Relaxed point defects in K2SrTh2Mo6O24 (P-1)

Each is one defect in a periodic cell, named by the atoms that it adds and removes. Nearby atoms may have rearranged, and its site needn't be the most stable one. Unless it was free, the lattice is the bulk crystal's, which may come from another functional.

P in place of one Mo atom (K8Mo23O96PSr4Th8, atomic moments summing to 0.8 μB), loosely relaxed in r2SCAN:
140
Lattice="-6.9739 -8.2988 0.0009 -9.0168 8.1812 -0.0089 3.5847 3.6772 -15.159" pbc="T T T"
Mo -5.951 1.533 -15.156
Mo -6.992 9.78 -15.135
Mo -9.004 0.772 -14.858
Mo -1.032 0.866 -14.89
O -7.283 0.196 -14.263
O 0.687 0.274 -14.267
O -6.089 3.022 -14.276
O 1.903 3.084 -14.241
O -9.234 5.542 -14.245
O -1.229 5.565 -14.236
O -5.704 -2.078 -14.012
O -2.035 -0.37 -14.017
O -4.759 0.687 -14.003
O -1.281 2.294 -13.952
O -6.743 6.169 -14.01
O -3.052 7.841 -14.001
O -5.794 8.918 -13.997
O -9.252 2.211 -13.933
O -3.972 5.37 -13.851
O -2.928 -2.868 -13.839
Sr -7.816 4.106 -12.77
Sr 0.182 4.143 -12.755
Th -4.023 -1.067 -12.745
K -11.861 2.969 -12.668
K -3.839 3.003 -12.7
Th -5.064 7.164 -12.733
O -4.942 -2.876 -11.351
O -11.089 0.683 -11.295
O -3.09 0.741 -11.257
O -5.987 5.37 -11.333
O -2.245 -1.952 -11.17
O -6.317 2.281 -11.199
O 1.646 2.335 -11.185
O -9.408 2.852 -11.167
O -3.26 6.265 -11.186
O -7.55 -2.482 -11.064
O -5.687 -0.4 -11.105
O -1.424 2.908 -11.143
O -6.733 7.841 -11.081
O -8.355 0.218 -11.044
O -0.376 0.26 -10.969
O -8.591 5.764 -11.033
Mo -9.725 1.342 -10.386
Mo -1.75 1.421 -10.321
Mo -6.564 0.938 -10.158
Mo -7.616 9.189 -10.133
Mo -8.931 -1.844 -10.044
Mo -9.98 6.411 -10.02
Mo -5.801 -2.242 -9.874
Mo -6.843 6.015 -9.852
O -7.125 -1.059 -9.116
O -8.003 1.691 -9.061
O -8.157 7.173 -9.065
O -6.198 -3.752 -9.027
O -9.78 -0.445 -9.014
O -0.015 1.765 -9.01
O -7.232 4.502 -8.993
O -4.426 -1.634 -8.921
O -1.811 -0.401 -8.945
O -10.136 5.056 -8.872
O -2.097 5.123 -8.882
O -5.454 6.623 -8.922
O -5.356 1.121 -8.848
O -10.601 2.044 -8.848
O -2.61 2.099 -8.803
O -6.386 9.37 -8.84
K -4.586 3.853 -8.531
K -3.649 -4.406 -8.28
Th -8.848 3.345 -7.669
Th -11.548 0.137 -7.588
Th -0.811 3.458 -7.557
Th -3.595 0.172 -7.53
K -7.801 -0.315 -6.682
K -8.816 7.976 -6.638
O -7.052 2.425 -6.359
O -5.967 -5.748 -6.297
O -6.831 -2.981 -6.348
O -10.306 -1.58 -6.302
O -9.765 1.455 -6.346
O -1.799 1.525 -6.313
O -8.011 5.141 -6.279
O -2.381 -1.53 -6.2
O -5.211 -1.023 -6.228
O -10.675 3.954 -6.184
O -2.6 4.008 -6.16
O -6.2 7.24 -6.225
O -12.331 1.77 -6.138
O -4.406 1.852 -6.127
O -5.283 4.594 -6.103
O -4.436 -3.34 -5.742
P -5.656 -2.349 -5.601
Mo -6.611 5.751 -5.356
Mo -2.424 -2.905 -5.106
Mo -3.465 5.398 -5.13
Mo -5.85 2.594 -5.044
Mo -4.826 -5.742 -4.894
Mo -10.675 2.069 -4.831
Mo -2.69 2.208 -4.801
O -12.074 3.219 -4.187
O -4.072 3.342 -4.162
O -6.075 -2.084 -4.144
O -14.043 0.914 -4.134
O -6.728 3.931 -4.097
O -4.859 6.016 -4.135
O -9.119 -2.666 -4.011
O -10.929 0.577 -4.005
O -3.003 0.694 -4.021
O -6.122 1.247 -4.007
O -10.139 5.58 -4.007
O -9.377 2.851 -3.908
O -1.36 2.897 -3.864
O -7.456 6.395 -3.873
O -5.676 -4.725 -3.739
O -3.531 -2.383 -3.636
Th -7.308 -3.566 -2.501
Sr -4.646 -0.484 -2.469
Sr -12.606 -0.605 -2.428
K -0.598 0.66 -2.433
Th -8.356 4.652 -2.421
K -8.667 0.651 -2.327
O -8.416 -1.78 -1.356
O -11.174 1.341 -1.262
O -3.147 1.39 -1.263
O -9.448 6.461 -1.33
O -9.334 -4.244 -1.189
O -5.684 -2.529 -1.212
O -7.637 2.925 -1.167
O -10.38 4.005 -1.178
O -6.685 5.67 -1.178
O -6.671 -5.278 -1.117
O -11.161 -1.99 -0.952
O -14.303 0.57 -0.985
O -4.104 -4.809 -0.924
O -3.18 -1.885 -0.938
O -6.314 0.584 -0.939
O -5.104 3.402 -0.915
Mo -11.405 2.771 -0.318
Mo -3.372 2.827 -0.33
Mo -5.425 -6.148 -0.055
Mo -6.42 2.059 -0.032

P in place of one Mo atom (K8Mo23O96PSr4Th8, charge +2, atomic moments summing to 0.9 μB), loosely relaxed in r2SCAN:
140
Lattice="-6.9739 -8.2988 0.0009 -9.0168 8.1812 -0.0089 3.5847 3.6772 -15.159" pbc="T T T"
Mo -5.967 1.524 -15.103
Mo -7.049 9.685 -15.117
P -10.725 5.15 -15.022
Mo -9.003 0.763 -14.873
Mo -1.163 0.953 -14.834
O -8.499 8.168 -14.447
O -7.27 0.173 -14.263
O -9.407 5.483 -14.34
O -6.114 3.009 -14.231
O 1.857 2.957 -14.183
O -1.219 5.57 -14.226
O -2.911 -2.848 -14.146
O -5.704 -2.11 -13.954
O -4.766 0.691 -13.964
O -6.722 6 -14.011
O -3.046 7.821 -14.012
O -5.96 8.746 -13.957
O -2.1 -0.217 -13.901
O -9.257 2.186 -13.925
O -1.285 2.396 -13.908
O -3.97 5.36 -13.863
Th -4.031 -1.082 -12.724
Sr -7.788 3.984 -12.666
Sr 0.187 4.164 -12.708
Th -4.971 7.137 -12.655
K -11.917 2.957 -12.636
K -3.874 3.035 -12.625
O -4.913 -2.878 -11.296
O -2.222 -1.99 -11.255
O -11.08 0.667 -11.289
O -3.094 0.736 -11.277
O -5.955 5.362 -11.321
O -6.322 2.278 -11.168
O 1.678 2.338 -11.17
O -3.233 6.251 -11.174
O -5.673 -0.401 -11.074
O -9.432 2.85 -11.145
O -1.423 2.91 -11.134
O -8.564 5.761 -11.085
O -6.7 7.834 -11.084
O -7.532 -2.474 -11.021
O -8.354 0.216 -11.025
O -0.354 0.277 -11.039
Mo -9.715 1.332 -10.366
Mo -1.727 1.391 -10.369
Mo -6.559 0.938 -10.112
Mo -9.963 6.39 -10.083
Mo -7.589 9.179 -10.136
Mo -8.917 -1.837 -10.009
Mo -5.791 -2.222 -9.832
Mo -6.832 6.013 -9.841
O -7.129 -1.037 -9.078
O -8.17 7.173 -9.11
O -6.209 -3.713 -8.964
O -9.787 -0.448 -8.996
O -1.798 -0.414 -9.026
O -8.009 1.69 -9.041
O -0.006 1.735 -9.033
O -7.253 4.51 -8.997
O -4.428 -1.601 -8.875
O -10.124 5.051 -8.934
O -2.104 5.127 -8.858
O -5.462 6.628 -8.895
O -5.344 1.127 -8.82
O -10.599 2.03 -8.832
O -2.591 2.078 -8.817
O -6.379 9.359 -8.828
K -3.59 -4.393 -8.491
K -4.604 3.844 -8.545
Th -11.539 0.161 -7.554
Th -8.887 3.354 -7.62
Th -0.871 3.4 -7.614
Th -3.51 0.207 -7.543
K -8.815 7.953 -6.684
K -7.804 -0.283 -6.636
O -6.039 -5.803 -6.288
O -6.951 -3.07 -6.254
O -10.298 -1.571 -6.308
O -9.824 1.47 -6.317
O -1.793 1.535 -6.298
O -7.056 2.437 -6.342
O -7.968 5.168 -6.288
O -2.285 -1.499 -6.249
O -5.165 -0.951 -6.184
O -6.191 7.281 -6.194
O -4.263 -3.625 -6.058
O -12.414 1.806 -6.082
O -4.39 1.871 -6.115
O -10.62 3.964 -6.149
O -2.604 4.006 -6.146
O -5.252 4.615 -6.094
Mo -5.567 -2.45 -5.337
Mo -6.603 5.785 -5.336
Mo -3.493 5.401 -5.158
Mo -2.439 -2.835 -5.093
Mo -5.829 2.607 -5.059
Mo -4.828 -5.62 -4.99
Mo -10.689 2.162 -4.78
Mo -2.671 2.233 -4.768
O -3.847 -2.197 -4.102
O -12.057 3.304 -4.12
O -4.044 3.353 -4.135
O -6.705 3.972 -4.107
O -4.857 6.046 -4.136
O -5.719 -4.262 -4.04
O -9.156 -2.675 -3.991
O -10.985 0.666 -3.971
O -2.989 0.717 -4.002
O -6.089 1.285 -3.996
O -6.464 -1.773 -3.852
O -14.104 1.243 -3.926
O -9.32 2.836 -3.881
O -10.174 5.549 -3.943
O -7.474 6.44 -3.866
O -1.314 2.88 -3.812
Th -7.468 -3.452 -2.57
Sr -4.604 -0.472 -2.451
K -0.548 0.481 -2.51
K -8.541 0.592 -2.484
Th -8.319 4.623 -2.474
Sr -12.616 -0.591 -2.419
O -4.255 -4.833 -1.337
O -8.47 -1.768 -1.34
O -9.482 6.364 -1.257
O -11.339 1.333 -1.211
O -3.104 1.352 -1.211
O -7.609 2.911 -1.193
O -10.404 3.882 -1.212
O -6.676 5.644 -1.187
O -9.19 -4.325 -1.132
O -5.8 -2.555 -1.135
O -5.425 -5.413 -1.024
O -11.164 -2.011 -0.938
O -3.247 -1.935 -0.887
O -6.286 0.576 -0.932
O -5.048 3.379 -0.927
O -14.334 0.32 -0.798
Mo -3.353 2.793 -0.295
Mo -11.336 2.744 -0.218
Mo -6.412 2.052 -0.037

Cu in place of one Sr atom (CuK8Mo24O96Sr3Th8, charge -1), loosely relaxed in r2SCAN:
140
Lattice="-6.9739 -8.2988 0.0009 -9.0168 8.1812 -0.0089 3.5847 3.6772 -15.159" pbc="T T T"
Mo -5.971 1.537 -15.105
Mo -6.995 9.777 -15.15
Mo -9.018 0.796 -14.86
Mo -1.059 0.885 -14.949
O 0.693 0.302 -14.339
O 1.88 3.079 -14.255
O -7.324 0.233 -14.214
O -6.104 3.02 -14.209
O -1.194 5.547 -14.239
O -9.21 5.552 -14.232
O -2.02 -0.378 -14.036
O -9.287 2.247 -13.955
O -1.302 2.3 -13.989
O -6.734 6.188 -13.999
O -3.073 7.879 -14.006
O -5.787 8.932 -14.019
O -5.707 -2.061 -13.916
O -4.768 0.69 -13.948
O -2.925 -2.861 -13.837
O -3.947 5.394 -13.848
K -3.778 3.007 -12.775
Sr -7.808 4.112 -12.762
Sr 0.184 4.14 -12.754
Th -5.039 7.155 -12.757
Th -4.017 -1.066 -12.731
K -11.824 2.945 -12.736
O -4.94 -2.892 -11.289
O -11.081 0.684 -11.302
O -3.095 0.757 -11.256
O -5.968 5.38 -11.323
O -2.238 -1.955 -11.182
O -6.308 2.274 -11.166
O 1.665 2.35 -11.163
O -9.403 2.851 -11.169
O -3.259 6.27 -11.171
O -5.693 -0.415 -11.064
O -1.42 2.917 -11.139
O -8.576 5.778 -11.052
O -6.716 7.855 -11.08
O -7.559 -2.497 -11.029
O -8.357 0.206 -11.029
O -0.368 0.284 -11.007
Mo -9.719 1.34 -10.386
Mo -1.731 1.413 -10.345
Mo -6.568 0.933 -10.126
Mo -7.591 9.194 -10.12
Mo -8.943 -1.852 -10.015
Mo -9.961 6.413 -10.043
Mo -5.819 -2.254 -9.831
Mo -6.822 6.029 -9.848
O -7.151 -1.065 -9.077
O -8.016 1.686 -9.054
O -8.158 7.195 -9.086
O -6.24 -3.749 -8.971
O -9.793 -0.447 -8.995
O -1.795 -0.391 -8.982
O -0.013 1.75 -9.013
O -7.243 4.525 -9.006
O -4.45 -1.636 -8.871
O -10.605 2.039 -8.854
O -10.129 5.069 -8.895
O -2.136 5.108 -8.86
O -5.452 6.638 -8.894
O -5.361 1.112 -8.814
O -2.599 2.091 -8.796
O -6.368 9.376 -8.827
K -3.597 -4.389 -8.47
K -4.637 3.817 -8.521
Th -8.88 3.362 -7.632
Th -11.515 0.159 -7.538
Th -3.549 0.173 -7.53
Th -0.893 3.395 -7.55
K -8.844 7.931 -6.657
K -7.765 -0.258 -6.633
O -7.012 2.515 -6.474
O -6.056 -5.851 -6.29
O -6.906 -3.12 -6.292
O -10.252 -1.563 -6.265
O -2.312 -1.528 -6.271
O -9.791 1.468 -6.341
O -7.969 5.199 -6.308
O -5.172 -0.973 -6.172
O -1.857 1.451 -6.238
O -10.599 3.934 -6.157
O -6.185 7.307 -6.2
O -12.398 1.816 -6.124
O -4.42 1.795 -6.081
O -2.646 3.965 -6.12
O -5.256 4.642 -6.099
O -4.236 -3.673 -6.018
Mo -5.599 -2.44 -5.263
Mo -6.605 5.807 -5.34
Mo -2.484 -2.872 -5.118
Mo -5.891 2.609 -5.07
Mo -3.489 5.383 -5.139
Mo -4.814 -5.62 -5.018
Mo -10.661 2.157 -4.783
Mo -2.767 2.114 -4.708
O -5.709 -4.292 -4.059
O -3.863 -2.19 -4.072
O -6.35 1.273 -4.135
O -12.024 3.264 -4.108
O -4.144 3.265 -4.116
O -6.757 3.979 -4.137
O -4.882 6.03 -4.127
O -10.968 0.627 -4.036
O -14.037 1.23 -3.953
O -10.213 5.501 -3.956
O -9.21 -2.756 -3.939
O -6.584 -1.839 -3.906
O -9.299 2.799 -3.871
O -7.479 6.466 -3.881
O -3.056 0.609 -3.849
O -1.411 2.831 -3.823
Cu -3.432 -0.833 -2.625
K -8.406 0.497 -2.554
K -0.463 0.633 -2.489
Th -7.408 -3.594 -2.427
Sr -12.564 -0.571 -2.425
Th -8.362 4.647 -2.442
O -8.428 -1.77 -1.284
O -9.45 6.466 -1.343
O -6.62 -5.348 -1.179
O -5.716 -2.623 -1.215
O -11.121 1.325 -1.248
O -2.963 1.427 -1.206
O -7.611 2.893 -1.218
O -10.349 3.994 -1.186
O -6.672 5.664 -1.208
O -9.341 -4.196 -1.085
O -3.188 -1.887 -1.052
O -4.076 -4.855 -0.951
O -11.161 -1.97 -0.933
O -14.261 0.523 -0.918
O -6.313 0.537 -0.889
O -5.075 3.373 -0.915
Mo -11.378 2.764 -0.331
Mo -3.364 2.794 -0.272
Mo -6.407 2.024 -0.079
Mo -5.4 -6.163 -0.041

Cu in place of one Sr atom (CuK8Mo24O96Sr3Th8, charge +1), loosely relaxed in r2SCAN:
140
Lattice="-6.9739 -8.2988 0.0009 -9.0168 8.1812 -0.0089 3.5847 3.6772 -15.159" pbc="T T T"
Mo -5.984 1.521 -15.103
Mo -9.028 0.774 -14.836
Mo -1.003 0.818 -14.742
O 1.754 2.978 -14.392
O -9.231 5.479 -14.259
O -7.336 0.21 -14.202
O 0.677 0.29 -14.197
O -6.118 3.01 -14.224
O -1.213 5.514 -14.232
O -5.746 8.952 -14.099
O -2.092 -0.397 -14.013
O -6.746 6.17 -13.999
O -3.089 7.849 -13.994
O -2.962 -2.882 -13.871
O -5.731 -2.096 -13.91
O -4.788 0.676 -13.945
O -9.305 2.219 -13.932
O -1.261 2.244 -13.831
O -3.97 5.36 -13.845
Th -4.087 -1.086 -12.697
K -11.857 2.944 -12.738
K -3.854 3.014 -12.704
Sr -7.812 4.078 -12.738
Sr 0.197 4.147 -12.725
Th -5.01 7.11 -12.732
O -11.084 0.686 -11.326
O -3.094 0.769 -11.283
O -5.958 5.391 -11.339
O -4.941 -2.895 -11.237
O -2.241 -1.938 -11.208
O -6.297 2.288 -11.178
O 1.667 2.362 -11.212
O -9.417 2.862 -11.164
O -3.251 6.271 -11.188
O -1.429 2.946 -11.139
O -8.575 5.802 -11.079
O -6.708 7.87 -11.112
O -7.539 -2.486 -11.008
O -5.694 -0.413 -11.049
O -8.349 0.223 -11.039
O -0.368 0.303 -11.04
Mo -9.724 1.339 -10.402
Mo -1.736 1.43 -10.372
Mo -7.592 9.215 -10.153
Mo -6.564 0.959 -10.124
Mo -9.961 6.437 -10.076
Mo -8.939 -1.839 -10.024
Mo -6.822 6.063 -9.869
Mo -5.815 -2.215 -9.787
O -7.157 -1.04 -9.063
O -8.004 1.703 -9.063
O -8.149 7.224 -9.115
O -9.793 -0.428 -9.018
O -1.789 -0.363 -9.005
O -0.004 1.781 -9.044
O -7.24 4.549 -9.037
O -6.229 -3.687 -8.873
O -10.594 2.047 -8.86
O -10.12 5.098 -8.916
O -2.137 5.132 -8.865
O -5.45 6.661 -8.915
O -6.367 9.403 -8.863
O -4.446 -1.587 -8.838
O -5.351 1.128 -8.823
O -2.6 2.117 -8.823
K -3.581 -4.378 -8.547
K -4.635 3.847 -8.539
Th -8.84 3.4 -7.69
Th -11.521 0.179 -7.575
Th -0.898 3.415 -7.583
Th -3.51 0.229 -7.548
K -7.743 -0.187 -6.654
K -8.802 7.994 -6.679
O -6.984 2.575 -6.52
O -6.007 -5.764 -6.311
O -10.241 -1.49 -6.274
O -2.255 -1.494 -6.25
O -9.775 1.513 -6.337
O -1.808 1.546 -6.331
O -7.956 5.231 -6.321
O -10.577 4.004 -6.176
O -2.624 4.051 -6.168
O -6.178 7.348 -6.2
O -4.239 -3.51 -6.096
O -6.983 -2.986 -6.072
O -5.173 -0.923 -6.102
O -12.359 1.856 -6.128
O -4.396 1.862 -6.15
O -5.229 4.698 -6.117
Mo -6.586 5.834 -5.358
Mo -5.502 -2.45 -5.302
Mo -3.458 5.451 -5.16
Mo -2.33 -2.843 -5.113
Mo -5.865 2.632 -5.112
Mo -4.799 -5.648 -4.995
Mo -10.655 2.152 -4.806
Mo -2.734 2.197 -4.777
O -6.353 1.282 -4.213
O -12.025 3.343 -4.181
O -4.122 3.312 -4.159
O -6.732 3.987 -4.157
O -4.845 6.064 -4.136
O -5.622 -4.301 -4.039
O -9.139 -2.674 -3.979
O -3.714 -2.143 -4.025
O -10.974 0.657 -4.015
O -2.989 0.692 -4.042
O -14.069 1.172 -4.002
O -10.06 5.568 -4.006
O -9.321 2.84 -3.879
O -1.36 2.887 -3.864
O -7.435 6.451 -3.87
O -6.108 -1.88 -3.549
K -8.425 0.505 -2.543
K -0.684 0.595 -2.474
Th -8.289 4.602 -2.453
Th -7.533 -3.667 -2.422
Cu -4.627 -2.101 -2.444
Sr -12.584 -0.605 -2.417
O -9.529 6.424 -1.421
O -8.44 -1.8 -1.295
O -11.111 1.282 -1.265
O -6.63 -5.342 -1.197
O -3.004 1.436 -1.215
O -7.635 2.855 -1.21
O -6.699 5.651 -1.183
O -9.366 -4.211 -1.082
O -5.752 -2.567 -1.117
O -3.368 -2.116 -1.094
O -10.414 3.994 -1.143
O -14.334 0.482 -0.956
O -4.098 -4.862 -0.899
O -11.183 -1.998 -0.919
O -6.325 0.505 -0.884
O -5.108 3.353 -0.901
Mo -11.396 2.687 -0.319
Mo -3.403 2.772 -0.261
Mo -5.437 -6.216 -0.07
Mo -6.422 1.986 -0.069
Mo -10.552 5.983 -0.045

Cu in place of one Sr atom (CuK8Mo24O96Sr3Th8, charge +3), loosely relaxed in r2SCAN:
140
Lattice="-6.9739 -8.2988 0.0009 -9.0168 8.1812 -0.0089 3.5847 3.6772 -15.159" pbc="T T T"
Mo -6.946 9.73 -15.164
Mo -8.92 1.029 -15.095
Mo -1.124 0.866 -14.983
Mo -2.938 6.185 -14.956
Mo -5.859 1.569 -14.889
O -1.348 5.33 -14.63
O 0.687 0.351 -14.418
O 1.809 3.067 -14.38
O -7.201 0.25 -14.277
O -9.262 5.535 -14.235
O -2.042 -0.389 -14.05
O -6.061 3.094 -14.129
O -3.09 7.775 -14.059
O -1.313 2.283 -14.031
O -5.748 8.971 -14.028
O -3.03 -2.835 -13.887
O -5.927 -2.01 -13.889
O -4.643 0.785 -13.854
O -9.352 2.162 -13.873
O -4.065 5.375 -13.878
O -6.807 6.225 -13.944
Sr 0.13 4.069 -12.774
Sr -7.885 4.132 -12.701
Th -3.971 -1.117 -12.607
K -11.912 3.016 -12.647
Th -5.187 7.19 -12.592
K -3.939 3.196 -12.372
O -4.978 -2.908 -11.337
O -11.139 0.691 -11.308
O -6.003 5.366 -11.283
O -2.257 -1.986 -11.17
O -3.117 0.725 -11.247
O -6.366 2.257 -11.193
O -1.437 2.89 -11.159
O -3.31 6.259 -11.23
O -7.61 -2.511 -11.089
O -5.721 -0.429 -11.103
O -8.404 0.199 -11.055
O 1.643 2.339 -11.145
O -9.447 2.85 -11.141
O -0.382 0.272 -10.992
O -8.602 5.77 -11.009
O -6.758 7.836 -11.039
Mo -9.76 1.33 -10.385
Mo -1.745 1.395 -10.348
Mo -8.985 -1.867 -10.062
Mo -6.609 0.915 -10.149
Mo -7.633 9.211 -10.072
Mo -9.986 6.397 -10.001
Mo -5.861 -2.265 -9.856
Mo -6.868 6.015 -9.791
O -7.194 -1.088 -9.124
O -8.046 1.655 -9.062
O -6.287 -3.752 -8.995
O -9.837 -0.476 -9.026
O -1.821 -0.396 -8.98
O -0.043 1.75 -9.001
O -7.267 4.497 -8.975
O -8.194 7.182 -9.046
O -4.494 -1.645 -8.905
O -10.158 5.059 -8.861
O -2.178 5.097 -8.906
O -5.489 6.618 -8.853
O -5.395 1.093 -8.846
O -10.631 2.013 -8.841
O -2.619 2.095 -8.809
O -6.398 9.361 -8.801
K -3.638 -4.4 -8.462
K -4.67 3.809 -8.463
Th -3.577 0.191 -7.561
Th -8.889 3.325 -7.645
Th -0.945 3.424 -7.558
Th -11.521 0.134 -7.542
K -7.785 -0.259 -6.683
K -8.819 7.978 -6.614
O -7.038 2.493 -6.439
O -6.034 -5.754 -6.335
O -6.911 -3.055 -6.276
O -2.275 -1.496 -6.254
O -9.818 1.474 -6.336
O -1.876 1.472 -6.252
O -7.974 5.181 -6.291
O -10.26 -1.566 -6.223
O -5.157 -0.945 -6.157
O -12.404 1.843 -6.127
O -4.426 1.815 -6.091
O -10.612 3.96 -6.137
O -2.649 3.964 -6.071
O -5.257 4.635 -6.054
O -6.179 7.296 -6.142
O -4.187 -3.581 -5.964
Mo -5.611 -2.399 -5.258
Mo -6.61 5.774 -5.331
Mo -2.442 -2.851 -5.15
Mo -5.899 2.577 -5.054
Mo -3.492 5.394 -5.091
Mo -4.811 -5.603 -5.045
Mo -10.686 2.142 -4.785
Mo -2.787 2.094 -4.714
O -5.705 -4.247 -4.082
O -6.318 1.236 -4.115
O -12.036 3.241 -4.096
O -4.147 3.22 -4.081
O -6.768 3.952 -4.102
O -4.877 6.014 -4.068
O -3.808 -2.145 -3.992
O -10.969 0.608 -4.043
O -14.11 1.242 -4.01
O -10.188 5.516 -3.962
O -9.192 -2.744 -3.9
O -6.55 -1.779 -3.88
O -3.087 0.543 -3.905
O -9.307 2.784 -3.873
O -1.427 2.797 -3.836
O -7.501 6.414 -3.844
Cu -3.533 -0.891 -2.608
Sr -12.665 -0.443 -2.57
K -8.448 0.377 -2.611
Th -8.449 4.61 -2.563
Th -7.348 -3.614 -2.523
K -0.448 0.608 -2.544
O -3.06 1.493 -1.404
O -9.509 6.433 -1.422
O -3.831 0.32 -1.294
O -7.413 2.602 -1.326
O -6.585 -5.347 -1.247
O -9.254 -4.404 -1.176
O -5.794 -2.546 -1.216
O -3.223 -2.091 -1.22
O -8.526 -1.852 -1.217
O -11.133 1.298 -1.213
O -10.268 3.926 -1.155
O -6.818 5.701 -1.154
O -4.08 -4.869 -0.953
O -11.247 -1.736 -0.865
O -14.294 0.495 -0.911
O -5.065 3.708 -0.833
Mo -11.401 2.745 -0.322
Mo -3.426 2.994 -0.233
Mo -5.433 -6.181 -0.058

Cu in place of one Sr atom (CuK8Mo24O96Sr3Th8, atomic moments summing to 1 μB), loosely relaxed in r2SCAN:
140
Lattice="-6.9739 -8.2988 0.0009 -9.0168 8.1812 -0.0089 3.5847 3.6772 -15.159" pbc="T T T"
Mo -5.981 1.526 -15.109
Mo -9.026 0.778 -14.846
Mo -1.025 0.791 -14.737
O 1.81 3.012 -14.325
O -9.239 5.455 -14.254
O -7.331 0.213 -14.21
O 0.677 0.255 -14.191
O -6.117 3.007 -14.217
O -1.214 5.524 -14.239
O -5.788 8.913 -14.077
O -2.059 -0.453 -13.957
O -4.776 0.677 -13.958
O -6.754 6.142 -13.998
O -3.085 7.856 -14.001
O -2.974 -2.907 -13.86
O -5.731 -2.085 -13.917
O -9.299 2.222 -13.936
O -3.971 5.371 -13.855
O -1.268 2.218 -13.811
K -11.855 2.912 -12.758
Th -5.041 7.133 -12.757
Th -4.074 -1.089 -12.709
K -3.834 3.014 -12.728
Sr -7.813 4.08 -12.738
Sr 0.193 4.145 -12.737
O -4.943 -2.892 -11.253
O -11.086 0.686 -11.323
O -3.095 0.772 -11.284
O -5.963 5.391 -11.333
O -2.245 -1.942 -11.2
O -6.302 2.288 -11.178
O 1.668 2.364 -11.196
O -9.417 2.86 -11.164
O -3.253 6.275 -11.196
O -5.694 -0.408 -11.057
O -1.428 2.95 -11.132
O -8.577 5.8 -11.073
O -6.713 7.868 -11.101
O -7.543 -2.482 -11.02
O -8.353 0.221 -11.04
O -0.368 0.305 -11.033
Mo -9.728 1.339 -10.4
Mo -1.738 1.43 -10.369
Mo -6.565 0.957 -10.124
Mo -9.964 6.435 -10.069
Mo -7.594 9.214 -10.144
Mo -8.942 -1.837 -10.035
Mo -6.824 6.057 -9.864
Mo -5.812 -2.213 -9.801
O -7.154 -1.039 -9.072
O -8.006 1.699 -9.062
O -8.155 7.219 -9.107
O -9.795 -0.43 -9.019
O -1.793 -0.361 -9.007
O -0.006 1.779 -9.038
O -7.243 4.545 -9.029
O -6.226 -3.692 -8.9
O -4.442 -1.587 -8.856
O -10.598 2.045 -8.859
O -10.123 5.095 -8.913
O -2.14 5.133 -8.875
O -5.453 6.657 -8.907
O -6.37 9.396 -8.853
O -5.352 1.129 -8.825
O -2.604 2.117 -8.823
K -3.585 -4.381 -8.522
K -4.634 3.846 -8.529
Th -8.854 3.392 -7.672
Th -11.519 0.175 -7.563
Th -0.891 3.426 -7.584
Th -3.511 0.228 -7.537
K -7.744 -0.199 -6.653
K -8.797 8 -6.669
O -6.992 2.563 -6.501
O -6.008 -5.762 -6.322
O -10.244 -1.498 -6.27
O -2.239 -1.489 -6.297
O -9.773 1.495 -6.341
O -1.799 1.556 -6.33
O -7.961 5.229 -6.318
O -10.587 3.973 -6.191
O -2.622 4.052 -6.165
O -6.178 7.342 -6.194
O -4.238 -3.542 -6.083
O -6.977 -3.006 -6.132
O -5.165 -0.932 -6.14
O -12.366 1.846 -6.138
O -4.393 1.874 -6.148
O -5.237 4.695 -6.113
Mo -6.591 5.828 -5.353
Mo -5.53 -2.44 -5.301
Mo -2.354 -2.828 -5.143
Mo -5.86 2.638 -5.104
Mo -3.456 5.447 -5.144
Mo -4.796 -5.629 -5.008
Mo -10.654 2.159 -4.809
Mo -2.717 2.211 -4.775
O -6.32 1.288 -4.189
O -12.023 3.324 -4.173
O -4.111 3.327 -4.157
O -3.713 -2.158 -4.082
O -6.732 3.99 -4.149
O -4.846 6.063 -4.129
O -5.636 -4.294 -4.045
O -9.139 -2.676 -3.972
O -10.979 0.657 -4.026
O -2.979 0.701 -4.047
O -14.062 1.192 -4.008
O -10.075 5.548 -4.027
O -9.311 2.831 -3.883
O -7.443 6.454 -3.868
O -1.355 2.897 -3.85
O -6.19 -1.85 -3.646
K -8.405 0.502 -2.57
K -0.685 0.602 -2.451
Th -7.462 -3.631 -2.405
Cu -4.602 -1.992 -2.434
Sr -12.588 -0.591 -2.423
Th -8.321 4.62 -2.447
O -9.529 6.421 -1.394
O -8.444 -1.78 -1.298
O -11.124 1.279 -1.265
O -6.634 -5.347 -1.172
O -3.004 1.445 -1.221
O -7.625 2.865 -1.222
O -10.401 3.966 -1.156
O -6.696 5.656 -1.189
O -9.354 -4.202 -1.091
O -5.749 -2.617 -1.066
O -3.29 -2.079 -1.01
O -14.338 0.478 -0.957
O -4.1 -4.875 -0.893
O -11.181 -1.991 -0.925
O -6.324 0.509 -0.887
O -5.102 3.363 -0.909
Mo -11.397 2.692 -0.323
Mo -3.394 2.79 -0.273
Mo -5.439 -6.228 -0.051
Mo -6.42 1.995 -0.075
Mo -10.602 6.024 -0.03
